Relaxed structures: amorphous Ge24As18S58

A learned potential made each cell by melting and quenching, and set its density. DFT then relaxed only the atoms.

A cell of the glass (As14Ge19S46), relaxed in r2SCAN-D3:
79
Lattice="13.0453 0 0 0 13.0453 0 0 0 13.0453" pbc="T T T"
S 8.036 2.82 0.429
Ge -0.001 3.115 0.401
Ge 12.09 12.72 0.401
S 3.423 7.082 0.843
S 7.122 6.594 0.986
S 6.019 9.879 1.168
S 10.67 0.662 1.803
S 9.604 9.847 1.803
S 5.375 0.514 1.873
Ge 5.106 6.257 2
S 0.19 11.65 1.971
S 4.564 4.102 2.233
S 0.599 2.547 2.465
Ge 7.649 9 2.65
S 12.54 6.024 2.996
As 3.562 0.046 3.12
As 7.15 0.416 3.229
As 12.104 13 3.467
Ge 1.203 7.442 3.774
Ge 12.859 4.088 3.933
S 4.968 7.376 3.939
S 7.278 2.526 4.091
Ge 5.168 3.196 4.197
S 4.365 11.376 4.339
S 10.618 11.577 4.441
S 10.913 3.151 4.676
S 3.676 1.654 4.762
As 6.481 6.035 4.978
As 12.328 8.584 5.102
As 6.009 12.56 5.311
S 1.298 4.108 5.621
S 7.386 10.769 5.665
S 5.049 4.578 5.943
As 1.619 6.249 6.054
S 0.447 10.229 6.135
Ge 11.707 11.513 6.37
As 9.138 6.663 6.606
S 8.859 0.808 6.736
S 12.483 6.848 6.652
S 6.927 7.248 6.807
S 12.477 0.476 6.925
As 11.082 3.585 6.874
As 8.721 4.267 7.207
Ge 8.443 11.756 7.361
S 10.305 10.649 7.899
As 10.676 1.344 7.994
S 5.08 1.453 8.117
S 9.646 7.12 8.808
Ge 12.215 7.662 8.956
S 1.813 9.209 9.242
S 7.23 11.558 9.245
S 1.915 12.706 9.394
As 9.504 4.924 9.496
Ge 6.366 0.5 9.641
S 12.965 5.547 9.636
Ge 3.492 1.209 9.701
S 2.453 3.169 9.904
S 8.011 1.971 10.142
As 3.166 10.893 10.09
As 4.192 4.671 10.176
S 7.597 5.424 10.576
S 5.343 8.028 10.947
S 4.869 0.32 11.272
Ge 1.756 8.481 11.372
Ge 7.157 3.524 11.637
S 8.52 8.989 11.597
Ge 3.575 6.792 11.653
Ge 12.895 5.674 11.861
S 11.184 11.366 11.901
S 4.997 3.733 12.05
S 2.392 10.457 12.205
Ge 9.273 1.127 12.323
S 0.19 1.215 12.26
S 12.838 7.874 12.327
Ge 6.653 8.436 12.71
S 11.292 4.409 12.825
S 1.543 4.579 12.804
S 7.821 12.435 12.826
Ge 9.227 10.724 12.862

A cell of the glass (As14Ge19S46), relaxed in r2SCAN-D3:
79
Lattice="13.0453 0 0 0 13.0453 0 0 0 13.0453" pbc="T T T"
S 11.774 1.799 0.175
As 9.566 2.204 0.527
S 8.675 9.458 0.518
As 12.505 9.175 0.629
Ge 6.974 10.724 1.171
S 0.995 3.787 1.626
Ge 12.907 0.096 1.733
S 7.414 12.861 1.682
S 2.386 7.609 1.806
Ge 10.501 10.053 1.799
As 0.175 7.48 2.349
S 10.816 12.138 2.363
As 4.332 1.2 2.883
Ge 9.876 2.981 2.856
S 10.722 5.122 2.912
S 4.506 3.54 2.962
S 6.384 10.087 3.245
Ge 12.598 4.008 3.326
Ge 2.349 3.445 3.383
As 2.77 8.951 3.599
S 10.061 9.072 3.804
Ge 7.013 12.164 3.765
S 7.956 2.809 3.931
S 2.374 1.313 4.027
S 11.622 2.088 3.955
S 0.512 9.034 3.968
S 5.452 0.409 4.685
S 1.084 4.665 4.808
S 3.522 7.263 4.959
S 6.491 5.469 5.126
Ge 10.107 10.696 5.336
S 8.607 12.353 5.348
As 8.368 4.326 5.612
S 12.075 11.6 5.955
As 7.182 7.373 6.085
Ge 5.041 8.215 6.262
S 5.01 10.424 6.568
As 11.329 8.021 6.96
S 9.539 9.408 7.12
S 1.75 9.3 7.22
S 2.254 12.706 7.15
Ge 12.693 10.022 7.445
S 7.987 3.099 7.496
S 2.451 3.274 7.816
S 5.398 1.205 7.912
Ge 3.237 10.846 7.873
As 5.828 3.432 8.084
Ge 3.249 1.252 8.345
S 4.137 6.96 8.574
S 10.093 0.927 8.846
S 11.113 7.418 9.152
As 12.245 0.92 9.347
S 7.666 6.369 9.37
S 12.486 10.584 9.624
S 6.9 9.497 9.688
Ge 8.946 12.083 9.722
Ge 1.685 3.168 9.916
Ge 5.875 7.542 9.906
S 12.532 3.161 9.975
S 3.566 10.984 10.09
S 5.936 3.346 10.389
As 10.574 9.589 10.36
S 2.582 1.205 10.48
S 9.637 3.909 10.573
Ge 3.099 6.615 10.593
As 12.784 6.698 10.749
Ge 7.594 4.712 10.837
Ge 5.74 11.025 10.827
S 1.444 8.116 10.935
S 6.93 12.842 10.905
S 2.393 4.665 11.418
Ge 11.98 0.071 11.661
S 4.886 7.11 11.849
S 10.142 11.861 11.814
As 11.102 7.842 12.182
As 9.972 4.526 12.734
S 0.614 12.203 12.719
S 5.187 10.412 12.934
S 7.808 5.248 12.991

A cell of the glass (As14Ge19S45), relaxed in r2SCAN-D3:
78
Lattice="12.9883 0 0 0 12.9883 0 0 0 12.9883" pbc="T T T"
Ge 8.08 1.544 0.207
S 7.599 3.711 0.158
S 10.283 1.268 0.265
As 4.646 12.031 0.55
S 11.16 10.505 0.837
Ge 9.1 9.182 0.937
S 0.82 4.169 1.006
Ge 10.93 12.532 1.547
S 10.353 5.204 1.828
S 12.979 0.326 1.881
As 1.188 11.38 1.852
S 7.027 0.978 2.108
S 3.156 12.484 2.202
S 3.93 6.278 2.415
Ge 12.374 4.741 2.579
As 7.765 11.879 2.62
As 7.189 6.168 2.848
As 4.424 4.138 3.065
S 9.79 12.628 3.543
As 9.627 6.493 3.608
S 3.321 9.225 3.811
S 12.275 2.948 3.992
S 6.552 8.017 3.98
Ge 1.813 2.116 4.225
S 6.365 4.551 4.239
S 12.954 6.193 4.214
As 4.41 7.292 4.385
S 6.546 11.559 4.444
Ge 11.239 10.896 4.848
S 3.121 3.876 4.896
S 9.665 5.055 5.383
Ge 11.854 4.67 5.453
S 3.068 12.256 5.663
S 9.61 9.54 5.779
As 7.397 0.143 5.883
Ge 3.079 10.03 5.866
S 5.614 1.403 6.389
Ge 1.052 1.655 6.666
S 10.917 12.431 6.691
S 1.279 9.29 7.002
S 4.633 9.104 7.19
As 4.148 0.073 7.535
S 9.326 2.372 7.466
As 12.862 3.769 7.525
Ge 9.434 10.905 7.512
S 2.694 5.936 7.58
S 7.431 11.863 7.768
Ge 0.013 12.691 8.034
S 2.817 1.787 8.133
Ge 2.836 8.11 8.079
S 7.257 5.314 8.33
Ge 11.061 2.678 8.847
Ge 0.997 5.476 8.946
Ge 8.235 3.467 9.088
S 12.596 7.178 9.41
S 10.183 10.189 9.457
S 11.984 0.919 9.721
S 6.944 8.312 9.732
As 6.4 2.092 9.949
S 3.03 8.188 10.269
S 10.039 3.923 10.384
As 7.377 6.22 10.423
S 1.618 4.485 10.837
Ge 0.9 8.298 10.891
Ge 8.649 9.267 10.871
S 0.232 10.392 10.929
S 7.378 0.564 11.272
S 5.298 5.684 11.276
S 1.79 0.425 11.641
As 4.035 0.652 11.676
Ge 5.807 3.587 11.788
S 9.811 7.847 12.067
As 12.979 5.36 12.224
S 3.71 10.371 12.389
Ge 1.679 11.312 12.39
S 7.823 10.543 12.462
S 4.088 2.614 12.831
S 0.887 7.342 12.894

A cell of the glass (As14Ge19S46), relaxed in r2SCAN-D3:
79
Lattice="13.0453 0 0 0 13.0453 0 0 0 13.0453" pbc="T T T"
S 6.494 7.247 0.122
Ge 8.455 8.326 0.114
Ge 4.683 0.434 0.292
S 6.171 2.094 0.266
S 1.947 6.06 0.309
As 1.715 2.709 0.446
S 2.295 9.709 0.589
Ge 11.72 8.819 1.129
As 3.222 4.489 1.342
S 11.601 11.033 1.302
S 2.785 0.927 1.375
S 5.2 11.688 1.547
S 8.662 3.485 1.551
Ge 1.871 7.83 1.673
S 9.831 7.769 1.738
S 8.672 0.202 1.817
Ge 7.411 11.42 1.82
As 7.219 1.938 2.292
S 11.91 4.296 2.333
Ge 0.4 2.611 2.78
S 12.976 7.963 2.756
S 3.329 7.727 3.341
Ge 9.983 3.845 3.354
S 2.212 4.539 3.394
S 5.873 5.089 3.534
S 2.081 11.292 3.716
Ge 11.072 0.594 3.775
S 7.757 10.543 3.846
As 6.172 8.901 3.988
S 9.344 5.754 4.393
Ge 4.094 12.262 4.573
Ge 4.071 4.383 4.68
Ge 2.656 9.425 4.652
S 9.855 2.248 4.842
S 4.58 2.277 5.022
As 11.853 10.471 4.986
Ge 7.263 5.706 5.195
S 4.753 10.014 5.47
S 10.761 12.356 5.604
S 6.861 7.802 5.839
As 10.063 8.93 5.911
S 3.507 5.735 6.318
S 1.438 8.615 6.283
S 1.209 2.736 6.355
Ge 3.174 1.726 6.682
S 3.306 12.613 6.833
S 11.383 7.366 6.868
As 0.252 10.456 6.946
S 7.251 4.575 7.129
S 9.881 9.954 7.922
Ge 3.713 4.684 8.291
As 11.839 8.946 8.425
Ge 0.67 3.345 8.465
S 11.551 3.74 8.468
S 4.055 2.508 8.565
Ge 5.96 5.464 8.767
As 6.276 12.978 9.032
As 11.467 1.553 9.259
S 1.77 5.123 9.279
S 6.079 7.626 9.289
As 3.009 10.419 9.291
S 8.101 1.148 9.416
S 0.654 1.566 9.784
S 6.833 11.048 9.782
S 2.334 8.455 10.167
S 6.927 4.619 10.604
S 10.375 11.754 10.671
As 4.7 10.718 10.944
Ge 7.138 6.783 11.074
S 0.72 11.487 11.145
S 4.401 13.028 11.111
S 9.166 7.674 11.154
As 8.847 0.269 11.379
As 10.509 2.128 11.54
Ge 1.121 9.387 11.767
S 12.322 8.162 12.14
Ge 11.891 11.918 12.288
S 11.881 1.029 12.927
S 8.159 10.507 12.986

A cell of the glass (As14Ge19S46), relaxed in r2SCAN-D3:
79
Lattice="13.0453 0 0 0 13.0453 0 0 0 13.0453" pbc="T T T"
As 0.415 0.272 0.143
As 6.394 5.795 0.228
S 2.654 0.118 0.328
Ge 8.805 5.252 0.258
S 6.024 0.201 0.362
S 9.807 7.157 0.826
S 10.935 10.351 0.959
Ge 3.213 11.129 1.065
S 1.503 9.777 1.462
Ge 12.892 11.329 1.473
S 9.506 3.6 1.605
S 4.199 3.25 1.764
As 12.468 5.494 2.282
Ge 6.26 12.214 2.35
As 5.966 4.462 2.355
S 7.709 10.471 2.357
As 9.655 11.656 2.379
S 4.324 11.356 3.034
As 9.548 7.011 3.066
As 10.389 4.66 3.396
S 5.042 6.316 3.411
As 11.919 7.705 3.353
S 7.012 0.876 3.574
S 1.108 4.782 3.6
S 11.969 1.026 3.821
Ge 12.433 11.881 3.848
S 10.477 10.892 4.366
Ge 0.88 6.113 5.349
S 2.303 7.887 5.284
Ge 5.167 5.303 5.353
As 1.355 11.467 5.387
S 3.889 3.453 5.535
S 11.889 6.944 5.483
As 6.187 0.307 5.608
S 7.141 4.29 5.649
Ge 12.606 1.325 5.909
S 1.659 0.546 6.032
Ge 5.781 2.627 6.312
S 12.257 3.433 6.418
S 8.111 0.118 6.821
As 7.714 8.043 6.921
S 6.6 10.076 7.061
S 0.18 10.543 7.127
S 9.819 8.881 7.215
S 1.552 5.262 7.295
S 4.996 6.515 7.255
Ge 2.835 7.051 7.261
S 11.405 0.419 7.585
S 3.663 11.162 7.613
S 9.135 3.432 8.064
Ge 11.167 2.561 8.168
Ge 7.891 1.651 8.452
S 5.811 2.401 8.544
Ge 1.874 10.221 8.546
S 11.349 5.99 8.604
As 5.169 9.914 8.723
S 7.682 7.066 8.965
Ge 9.855 7.546 8.997
S 2.377 8.137 9.15
As 8.201 11.627 9.871
S 5.846 11.955 9.935
As 11.951 9.876 9.992
S 12.129 2.905 10.127
S 8.577 0.768 10.386
Ge 11.349 4.963 10.623
Ge 0.372 12.921 10.623
S 1.486 10.827 10.658
S 11.309 11.745 10.815
Ge 1.766 5.339 10.894
S 10.314 8.645 10.885
S 9.17 4.877 11.123
S 2.277 3.05 11.575
S 5.766 4.21 11.834
S 8.1 10.636 11.925
S 12.724 5.852 12
Ge 6.053 11.395 12.189
Ge 3.721 4.126 12.796
S 2.905 6.168 12.831
S 4.565 9.891 12.759

A cell of the glass (As14Ge19S45), relaxed in r2SCAN-D3:
78
Lattice="12.9883 0 0 0 12.9883 0 0 0 12.9883" pbc="T T T"
S 6.074 9.596 0.062
S 10.478 2.497 0.266
Ge 3.769 5.389 0.431
As 11.641 0.536 0.49
Ge 6.472 4.195 0.458
S 2.347 10.888 0.549
S 2.713 1.439 0.616
Ge 7.201 0.817 0.887
Ge 0.608 2.003 1.104
S 8.458 4.992 1.133
S 3.065 7.347 1.261
S 10.051 9.227 1.269
Ge 9.436 11.312 1.715
S 5.353 12.862 1.661
Ge 9.391 3.198 2.047
S 4.87 4.123 1.997
Ge 6.047 10.778 1.958
S 6.681 7.403 2.438
S 11.091 12.648 2.507
S 7.913 1.734 2.79
Ge 4.557 7.812 2.833
S 12.832 5.967 2.895
S 4.287 10.034 3.059
S 0.905 2.367 3.309
S 7.881 10.879 3.257
Ge 10.524 6.384 3.477
S 10.36 3.853 4.013
Ge 12.693 4.106 3.96
As 7.224 6.136 4.249
S 3.966 6.625 4.665
S 1.604 9.049 4.696
S 4.598 0.306 5.225
As 1.286 11.154 5.328
S 10.91 7.368 5.632
As 7.914 7.755 5.694
S 12.006 0.905 5.82
Ge 3.342 8.32 5.915
S 0.143 4.399 6.111
S 4.982 9.89 6.135
S 7.508 1.994 6.224
S 9.994 11.12 6.17
As 3.583 11.629 6.229
As 6.582 12.945 6.37
Ge 0.032 2.399 7.14
Ge 10.522 0.038 7.223
S 8.077 6.094 7.209
As 10.346 6.142 7.436
S 0.854 10.842 7.521
S 2.039 1.734 7.733
As 8.837 1.621 7.992
S 2.995 7.759 8.001
Ge 9.855 10.406 8.307
S 5.627 0.289 8.404
As 2.712 11.653 8.565
Ge 10.54 8.105 8.942
As 4.139 9.467 8.99
S 7.725 10.698 8.958
S 12.024 2.586 9.094
S 10.998 12.111 9.232
S 12.752 8.255 9.311
As 7.548 12.915 9.499
Ge 1.184 2.066 9.932
S 1.656 5.656 10.46
S 0.763 12.81 10.821
Ge 12.83 6.82 11.024
S 3.266 8.72 10.953
S 10.865 5.749 11.248
As 9.598 7.577 11.161
S 4.403 12.248 11.256
As 2.317 3.994 11.873
S 5.601 5.659 12.056
Ge 2.425 12.689 12.228
S 6.705 2.276 12.289
As 11.139 9.338 12.257
Ge 4.088 10.277 12.279
S 0.307 3.863 12.877
S 12.882 8.079 12.874
S 8.57 12.313 12.899
